Relaxed structures from a DFT study of CH4 adsorbed on bare NiSi(010), in the setting Pnma, whose b is the shortest axis

They can include metastable forms and reference structures, such as a clean host or a free molecule. Learned potentials proposed many of the starting structures, and made any amorphous part.

A slab (CH4Ni40Si40), relaxed in r2SCAN+rVV10 with the first 32 atoms held:
85
Lattice="10.1792 0 0 0 11.0949 0 0 0 24" pbc="T T F"
Si 4.181 0.468 5
Si 9.271 0.468 5
Si 1.636 2.305 5
Si 6.726 2.305 5
Ni 5.048 3.819 5
Ni 10.138 3.819 5
Ni 2.503 4.502 5
Ni 7.593 4.502 5
Si 4.181 6.016 5
Si 9.271 6.016 5
Si 1.636 7.853 5
Si 6.726 7.853 5
Ni 5.048 9.367 5
Ni 10.138 9.367 5
Ni 2.503 10.049 5
Ni 7.593 10.049 5
Ni 2.586 1.046 6.674
Ni 7.676 1.046 6.674
Ni 0.041 1.728 6.674
Ni 5.131 1.728 6.674
Si 3.453 3.242 6.674
Si 8.543 3.242 6.674
Si 0.908 5.079 6.674
Si 5.998 5.079 6.674
Ni 2.586 6.593 6.674
Ni 7.676 6.593 6.674
Ni 0.041 7.276 6.674
Ni 5.131 7.276 6.674
Si 3.453 8.79 6.674
Si 8.543 8.79 6.674
Si 0.908 10.627 6.674
Si 5.998 10.627 6.674
Si 4.181 5.862 8.206
Si 9.273 5.864 8.207
Si 1.634 8.005 8.208
Si 6.727 8.008 8.208
Ni 7.563 4.412 8.347
Si 4.169 0.564 8.421
Si 9.251 0.563 8.419
Si 1.621 2.213 8.417
Si 6.711 2.211 8.42
Ni 5.029 3.731 8.371
Ni 10.119 3.733 8.374
Ni 2.473 4.411 8.353
Ni 5.021 9.46 8.361
Ni 10.103 9.459 8.359
Ni 2.487 10.138 8.368
Ni 7.573 10.137 8.37
Ni 2.586 6.609 9.658
Ni 7.676 6.609 9.652
Ni 0.035 7.263 9.661
Ni 5.131 7.255 9.654
Si 5.98 5.149 9.925
Si 0.885 5.157 9.926
Si 3.427 8.712 9.921
Si 8.505 8.72 9.943
Ni 2.541 1.098 10.231
Ni 7.631 1.101 10.239
Ni 5.088 1.676 10.239
Ni 10.174 1.682 10.229
Si 3.483 3.318 10.165
Si 8.564 3.325 10.163
Si 0.947 10.55 10.157
Si 6.048 10.541 10.182
Ni 2.466 4.929 11.536
Ni 7.556 4.939 11.544
Ni 5.005 8.934 11.527
Ni 10.105 8.946 11.53
Si 4.128 0.017 11.613
Si 9.231 0.017 11.604
Si 1.587 2.753 11.629
Si 6.679 2.758 11.641
Ni 4.973 4.176 11.61
Ni 10.06 4.172 11.605
Si 4.271 6.4 11.607
Si 9.369 6.399 11.613
Si 6.802 7.442 11.598
Si 1.728 7.465 11.611
Ni 2.427 9.69 11.611
Ni 7.52 9.674 11.668
H 6.61 0.256 13.881
H 7.279 9.687 13.943
C 6.884 10.523 14.534
H 6.003 10.176 15.072
H 7.656 10.848 15.23

A slab (CH4Ni40Si40), relaxed in r2SCAN+rVV10 with the first 32 atoms held:
85
Lattice="10.1792 0 0 0 11.0949 0 0 0 24" pbc="T T F"
Si 4.181 0.468 5
Si 9.271 0.468 5
Si 1.636 2.305 5
Si 6.726 2.305 5
Ni 5.048 3.819 5
Ni 10.138 3.819 5
Ni 2.503 4.502 5
Ni 7.593 4.502 5
Si 4.181 6.016 5
Si 9.271 6.016 5
Si 1.636 7.853 5
Si 6.726 7.853 5
Ni 5.048 9.367 5
Ni 10.138 9.367 5
Ni 2.503 10.049 5
Ni 7.593 10.049 5
Ni 2.586 1.046 6.674
Ni 7.676 1.046 6.674
Ni 0.041 1.728 6.674
Ni 5.131 1.728 6.674
Si 3.453 3.242 6.674
Si 8.543 3.242 6.674
Si 0.908 5.079 6.674
Si 5.998 5.079 6.674
Ni 2.586 6.593 6.674
Ni 7.676 6.593 6.674
Ni 0.041 7.276 6.674
Ni 5.131 7.276 6.674
Si 3.453 8.79 6.674
Si 8.543 8.79 6.674
Si 0.908 10.627 6.674
Si 5.998 10.627 6.674
Si 4.183 5.864 8.207
Si 9.27 5.862 8.207
Si 1.637 8.007 8.208
Si 6.723 8.005 8.209
Ni 2.473 4.413 8.347
Si 4.162 0.563 8.419
Si 9.258 0.564 8.422
Si 1.621 2.211 8.421
Si 6.71 2.213 8.417
Ni 5.029 3.733 8.373
Ni 10.119 3.731 8.372
Ni 7.562 4.412 8.353
Ni 5.014 9.459 8.358
Ni 10.11 9.46 8.361
Ni 2.484 10.137 8.371
Ni 7.576 10.137 8.368
Ni 2.587 6.61 9.654
Ni 7.675 6.609 9.659
Ni 0.041 7.256 9.655
Ni 5.125 7.263 9.662
Si 0.89 5.15 9.925
Si 5.975 5.156 9.926
Si 3.416 8.72 9.943
Si 8.517 8.712 9.921
Ni 2.541 1.101 10.238
Ni 7.63 1.099 10.231
Ni 5.084 1.682 10.229
Ni 10.177 1.676 10.239
Si 3.474 3.325 10.163
Si 8.572 3.318 10.165
Si 0.957 10.541 10.18
Si 6.035 10.551 10.157
Ni 2.466 4.938 11.543
Ni 7.555 4.928 11.536
Ni 5.015 8.947 11.531
Ni 10.095 8.934 11.527
Si 4.141 0.018 11.606
Si 9.217 0.018 11.613
Si 1.589 2.757 11.64
Si 6.676 2.753 11.629
Ni 4.97 4.171 11.606
Ni 10.061 4.175 11.609
Si 4.279 6.399 11.613
Si 9.36 6.4 11.608
Si 1.713 7.445 11.6
Si 6.817 7.466 11.611
Ni 7.516 9.691 11.61
Ni 2.43 9.677 11.663
H 1.496 0.253 13.882
H 2.211 9.706 13.964
C 1.754 10.52 14.541
H 0.853 10.14 15.018
H 2.472 10.857 15.286

A slab (CH4Ni40Si40), relaxed in r2SCAN+rVV10 with the first 32 atoms held:
85
Lattice="10.1792 0 0 0 11.0949 0 0 0 24" pbc="T T F"
Si 4.181 0.468 5
Si 9.271 0.468 5
Si 1.636 2.305 5
Si 6.726 2.305 5
Ni 5.048 3.819 5
Ni 10.138 3.819 5
Ni 2.503 4.502 5
Ni 7.593 4.502 5
Si 4.181 6.016 5
Si 9.271 6.016 5
Si 1.636 7.853 5
Si 6.726 7.853 5
Ni 5.048 9.367 5
Ni 10.138 9.367 5
Ni 2.503 10.049 5
Ni 7.593 10.049 5
Ni 2.586 1.046 6.674
Ni 7.676 1.046 6.674
Ni 0.041 1.728 6.674
Ni 5.131 1.728 6.674
Si 3.453 3.242 6.674
Si 8.543 3.242 6.674
Si 0.908 5.079 6.674
Si 5.998 5.079 6.674
Ni 2.586 6.593 6.674
Ni 7.676 6.593 6.674
Ni 0.041 7.276 6.674
Ni 5.131 7.276 6.674
Si 3.453 8.79 6.674
Si 8.543 8.79 6.674
Si 0.908 10.627 6.674
Si 5.998 10.627 6.674
Si 4.183 5.864 8.207
Si 9.27 5.862 8.207
Si 1.637 8.008 8.208
Si 6.723 8.005 8.209
Ni 2.473 4.413 8.347
Si 4.162 0.563 8.419
Si 9.258 0.564 8.422
Si 1.621 2.211 8.421
Si 6.71 2.213 8.417
Ni 5.029 3.733 8.373
Ni 10.119 3.731 8.372
Ni 7.562 4.412 8.353
Ni 5.014 9.459 8.358
Ni 10.11 9.46 8.361
Ni 2.484 10.137 8.371
Ni 7.576 10.137 8.368
Ni 2.587 6.61 9.654
Ni 7.675 6.609 9.659
Ni 0.041 7.256 9.654
Ni 5.125 7.263 9.661
Si 0.89 5.15 9.925
Si 5.975 5.156 9.926
Si 3.416 8.72 9.943
Si 8.517 8.712 9.921
Ni 2.541 1.101 10.239
Ni 7.63 1.099 10.231
Ni 5.084 1.682 10.229
Ni 10.177 1.676 10.239
Si 3.474 3.325 10.163
Si 8.571 3.318 10.165
Si 0.957 10.541 10.18
Si 6.035 10.55 10.157
Ni 2.466 4.938 11.543
Ni 7.555 4.929 11.536
Ni 5.015 8.947 11.531
Ni 10.094 8.934 11.527
Si 4.141 0.018 11.606
Si 9.217 0.017 11.613
Si 1.589 2.758 11.64
Si 6.676 2.753 11.629
Ni 4.97 4.172 11.606
Ni 10.061 4.175 11.609
Si 4.278 6.399 11.613
Si 9.36 6.4 11.608
Si 1.713 7.445 11.6
Si 6.817 7.466 11.611
Ni 7.516 9.691 11.61
Ni 2.43 9.677 11.663
H 1.484 0.256 13.882
H 2.204 9.711 13.963
C 1.755 10.528 14.542
H 0.863 10.149 15.036
H 2.483 10.872 15.275

A slab (CH4Ni40Si40), relaxed in r2SCAN+rVV10 with the first 32 atoms held:
85
Lattice="10.1792 0 0 0 11.0949 0 0 0 24" pbc="T T F"
Si 4.181 0.468 5
Si 9.271 0.468 5
Si 1.636 2.305 5
Si 6.726 2.305 5
Ni 5.048 3.819 5
Ni 10.138 3.819 5
Ni 2.503 4.502 5
Ni 7.593 4.502 5
Si 4.181 6.016 5
Si 9.271 6.016 5
Si 1.636 7.853 5
Si 6.726 7.853 5
Ni 5.048 9.367 5
Ni 10.138 9.367 5
Ni 2.503 10.049 5
Ni 7.593 10.049 5
Ni 2.586 1.046 6.674
Ni 7.676 1.046 6.674
Ni 0.041 1.728 6.674
Ni 5.131 1.728 6.674
Si 3.453 3.242 6.674
Si 8.543 3.242 6.674
Si 0.908 5.079 6.674
Si 5.998 5.079 6.674
Ni 2.586 6.593 6.674
Ni 7.676 6.593 6.674
Ni 0.041 7.276 6.674
Ni 5.131 7.276 6.674
Si 3.453 8.79 6.674
Si 8.543 8.79 6.674
Si 0.908 10.627 6.674
Si 5.998 10.627 6.674
Si 4.181 5.861 8.206
Si 9.272 5.864 8.207
Si 1.633 8.006 8.208
Si 6.727 8.008 8.208
Ni 7.562 4.412 8.347
Si 4.17 0.564 8.421
Si 9.251 0.564 8.419
Si 1.621 2.213 8.417
Si 6.711 2.211 8.42
Ni 5.029 3.731 8.371
Ni 10.119 3.733 8.374
Ni 2.473 4.412 8.353
Ni 5.021 9.46 8.361
Ni 10.103 9.46 8.36
Ni 2.487 10.138 8.367
Ni 7.573 10.137 8.371
Ni 2.586 6.609 9.658
Ni 7.676 6.609 9.652
Ni 0.035 7.263 9.66
Ni 5.131 7.255 9.654
Si 5.98 5.149 9.925
Si 0.885 5.157 9.926
Si 3.427 8.712 9.92
Si 8.502 8.72 9.945
Ni 2.541 1.099 10.23
Ni 7.631 1.102 10.239
Ni 5.089 1.676 10.239
Ni 10.173 1.683 10.228
Si 3.484 3.319 10.165
Si 8.562 3.326 10.164
Si 6.05 10.539 10.183
Si 0.949 10.551 10.156
Ni 2.465 4.929 11.535
Ni 7.555 4.939 11.545
Ni 5.005 8.934 11.527
Ni 10.107 8.947 11.528
Si 4.127 0.018 11.611
Si 9.232 0.016 11.6
Si 1.587 2.754 11.627
Si 6.679 2.756 11.645
Ni 4.972 4.175 11.61
Ni 10.06 4.172 11.605
Si 4.27 6.4 11.607
Si 9.368 6.4 11.612
Si 6.798 7.439 11.598
Si 1.728 7.465 11.61
Ni 2.428 9.69 11.61
Ni 7.521 9.673 11.672
H 6.711 10.774 13.676
H 7.668 9.374 14.268
C 7.046 10.221 14.56
H 6.168 9.856 15.09
H 7.627 10.892 15.191

A slab (CH4Ni40Si40), relaxed in rev-vdW-DF2 with the first 32 atoms held:
85
Lattice="10.2708 0 0 0 11.1947 0 0 0 24.216" pbc="T T F"
Si 4.219 0.472 5.045
Si 9.354 0.472 5.045
Si 1.651 2.326 5.045
Si 6.787 2.326 5.045
Ni 5.093 3.853 5.045
Ni 10.229 3.853 5.045
Ni 2.526 4.543 5.045
Ni 7.661 4.543 5.045
Si 4.219 6.07 5.045
Si 9.354 6.07 5.045
Si 1.651 7.924 5.045
Si 6.787 7.924 5.045
Ni 5.093 9.451 5.045
Ni 10.229 9.451 5.045
Ni 2.526 10.139 5.045
Ni 7.661 10.139 5.045
Ni 2.609 1.055 6.734
Ni 7.745 1.055 6.734
Ni 0.041 1.744 6.734
Ni 5.177 1.744 6.734
Si 3.484 3.271 6.734
Si 8.62 3.271 6.734
Si 0.916 5.125 6.734
Si 6.052 5.125 6.734
Ni 2.609 6.652 6.734
Ni 7.745 6.652 6.734
Ni 0.041 7.341 6.734
Ni 5.177 7.341 6.734
Si 3.484 8.869 6.734
Si 8.62 8.869 6.734
Si 0.916 10.723 6.734
Si 6.052 10.723 6.734
Si 4.197 0.47 8.41
Si 9.334 0.47 8.411
Si 1.631 2.328 8.411
Si 6.766 2.33 8.409
Ni 5.079 3.853 8.413
Ni 10.214 3.852 8.414
Ni 2.511 4.54 8.412
Ni 7.646 4.54 8.414
Si 4.199 6.062 8.405
Si 9.334 6.061 8.405
Si 1.631 7.932 8.405
Si 6.766 7.932 8.405
Ni 5.078 9.453 8.413
Ni 10.214 9.454 8.415
Ni 2.511 10.141 8.414
Ni 7.646 10.141 8.413
Ni 2.596 1.078 10.097
Ni 7.73 1.076 10.091
Ni 0.027 1.723 10.094
Ni 5.164 1.724 10.088
Si 3.496 3.272 10.107
Si 8.629 3.27 10.109
Si 0.926 5.13 10.102
Si 6.06 5.129 10.103
Ni 2.597 6.673 10.078
Ni 7.731 6.673 10.08
Ni 0.028 7.32 10.078
Ni 5.164 7.32 10.079
Si 3.493 8.864 10.103
Si 8.626 8.863 10.102
Si 0.929 10.724 10.11
Si 6.062 10.723 10.106
Ni 10.191 9.445 11.648
Si 4.23 0.389 11.733
Si 9.355 0.386 11.733
Si 1.658 2.418 11.733
Si 6.791 2.409 11.737
Ni 5.057 3.865 11.655
Ni 10.191 3.866 11.654
Ni 7.625 4.546 11.653
Ni 2.491 4.55 11.653
Si 4.229 6.005 11.738
Si 9.361 6.003 11.736
Si 1.658 7.987 11.735
Si 6.794 7.989 11.739
Ni 5.059 9.447 11.652
Ni 2.492 10.126 11.656
Ni 7.622 10.127 11.654
H 2.286 10.482 14.541
H 1.462 0.862 14.769
H 0.567 10.529 15.042
C 1.541 11.026 15.138
H 1.852 11.035 16.189

A slab (CH4Ni40Si40), relaxed in vdW-DF2 with the first 32 atoms held:
85
Lattice="10.5823 0 0 0 11.5342 0 0 0 24.9504" pbc="T T F"
Si 4.347 0.486 5.198
Si 9.638 0.486 5.198
Si 1.701 2.396 5.198
Si 6.992 2.396 5.198
Ni 5.248 3.97 5.198
Ni 10.54 3.97 5.198
Ni 2.602 4.68 5.198
Ni 7.894 4.68 5.198
Si 4.347 6.254 5.198
Si 9.638 6.254 5.198
Si 1.701 8.164 5.198
Si 6.992 8.164 5.198
Ni 5.248 9.738 5.198
Ni 10.54 9.738 5.198
Ni 2.602 10.447 5.198
Ni 7.894 10.447 5.198
Ni 2.688 1.087 6.938
Ni 7.98 1.087 6.938
Ni 0.043 1.796 6.938
Ni 5.334 1.796 6.938
Si 3.59 3.37 6.938
Si 8.881 3.37 6.938
Si 0.944 5.28 6.938
Si 6.236 5.28 6.938
Ni 2.688 6.854 6.938
Ni 7.98 6.854 6.938
Ni 0.043 7.564 6.938
Ni 5.334 7.564 6.938
Si 3.59 9.138 6.938
Si 8.881 9.138 6.938
Si 0.944 11.048 6.938
Si 6.236 11.048 6.938
Si 4.309 0.466 8.646
Si 9.601 0.467 8.648
Si 1.664 2.417 8.648
Si 6.956 2.418 8.646
Si 4.31 6.232 8.645
Si 9.601 6.232 8.645
Si 1.664 8.186 8.646
Si 6.956 8.185 8.646
Ni 5.251 4 8.664
Ni 10.542 4 8.665
Ni 2.605 4.65 8.664
Ni 7.896 4.65 8.665
Ni 5.251 9.768 8.664
Ni 10.542 9.769 8.666
Ni 2.605 10.418 8.665
Ni 7.896 10.418 8.664
Ni 2.654 1.141 10.383
Ni 7.943 1.139 10.378
Ni 0.007 1.745 10.382
Ni 5.3 1.745 10.375
Si 3.612 3.33 10.398
Si 8.902 3.329 10.399
Si 0.966 5.323 10.397
Si 6.257 5.322 10.398
Ni 2.654 6.906 10.375
Ni 7.944 6.906 10.377
Ni 0.007 7.511 10.375
Ni 5.3 7.511 10.376
Si 3.613 9.094 10.396
Si 8.9 9.094 10.396
Si 0.968 11.09 10.4
Si 6.257 11.089 10.397
Ni 5.226 3.997 11.928
Ni 10.516 3.998 11.927
Ni 2.582 4.66 11.927
Ni 7.871 4.657 11.928
Ni 5.226 9.761 11.927
Ni 10.515 9.759 11.921
Ni 2.583 10.419 11.925
Ni 7.869 10.419 11.927
Si 4.334 0.368 12.063
Si 9.616 0.365 12.062
Si 1.685 2.522 12.065
Si 6.975 2.516 12.067
Si 4.332 6.139 12.068
Si 9.621 6.138 12.066
Si 1.684 8.279 12.065
Si 6.975 8.279 12.069
H 2.312 10.861 15.093
H 1.599 0.954 15.211
H 0.557 11.049 15.312
C 1.534 11.459 15.569
H 1.667 11.44 16.65
